Relaxed structures: Im-3m Ta(111) on R-3c Al2O3(0001)

1 cell of Ta(111) on 1 of Al2O3(0001), with [1-10] along [1-210]; the film is strained by +1.9% and +1.9% in the plane and −1.8% along its normal. The learned potential PET-MAD placed the film on the substrate, for up to three pairs of terminations. DFT then relaxed up to 6 Å on each side of the interface, with the rest of the substrate held and the rest of the film rigid, and the same atoms of each slab alone.

The interface (Al16O24Ta13), relaxed in r2SCAN+rVV10:
53
Lattice="4.7491 0 0 -2.3745 4.1128 0 0 0 40.96" pbc="T T F"
Al 0.001 2.742 6.534
O 3.249 0.062 6.726
O 0.804 1.268 6.726
O 3.071 2.781 6.726
Al 2.375 1.37 7.609
Al 0 0 7.872
O 1.637 0.089 8.873
O 3.853 1.371 8.874
O 1.634 2.649 8.872
Al 0 2.741 9.748
Al 2.374 1.371 10.204
O 0.727 1.482 11.05
O -1.454 2.742 11.05
O 0.727 4.001 11.05
Al 0 0 11.888
Al 0 2.742 12.371
O 1.454 0 13.209
O -0.727 1.26 13.209
O 1.647 2.853 13.209
Al 2.374 1.371 14.047
Al 0 0 14.53
O 3.102 0.111 15.367
O 0.92 1.371 15.367
O 3.102 2.631 15.367
Al 0 2.742 16.206
Al 2.374 1.371 16.688
O -0.727 1.482 17.526
O 1.454 2.742 17.526
O -0.727 4.001 17.526
Al 0 0 18.36
Al 0.001 2.742 18.853
O 3.289 0.004 19.691
O 0.735 1.264 19.69
O 3.103 2.846 19.691
Al 2.376 1.371 20.585
Al 0.003 0.001 20.974
O 3.853 1.351 21.848
O 1.657 2.661 21.85
O 1.621 0.105 21.851
Al 0.003 2.744 22.648
Ta 2.388 1.375 23.612
Ta 4.736 0 24.57
Ta -0.029 2.751 25.345
Ta 2.353 1.367 26.355
Ta 2.357 4.1 27.292
Ta -0.009 2.716 28.221
Ta 2.387 1.329 29.122
Ta 2.389 4.072 30.073
Ta 0.016 2.701 31.006
Ta 2.392 1.331 31.892
Ta 2.397 4.07 32.999
Ta 0.021 2.7 33.712
Ta 2.395 1.332 34.439

The strained slab of Im-3m Ta(111) alone (Ta13), relaxed in r2SCAN+rVV10:
13
Lattice="4.7491 0 0 -2.3745 4.1128 0 0 0 24" pbc="T T F"
Ta 2.346 1.391 6.761
Ta 4.717 0.022 7.46
Ta -0.033 2.764 8.185
Ta 2.353 1.387 9.292
Ta 4.734 0.013 10.193
Ta -0.006 2.749 11.073
Ta 2.389 1.366 11.995
Ta -2.358 4.109 12.946
Ta 0.018 2.737 13.879
Ta 2.394 1.368 14.765
Ta -2.349 4.106 15.872
Ta 0.023 2.736 16.585
Ta 2.397 1.369 17.312
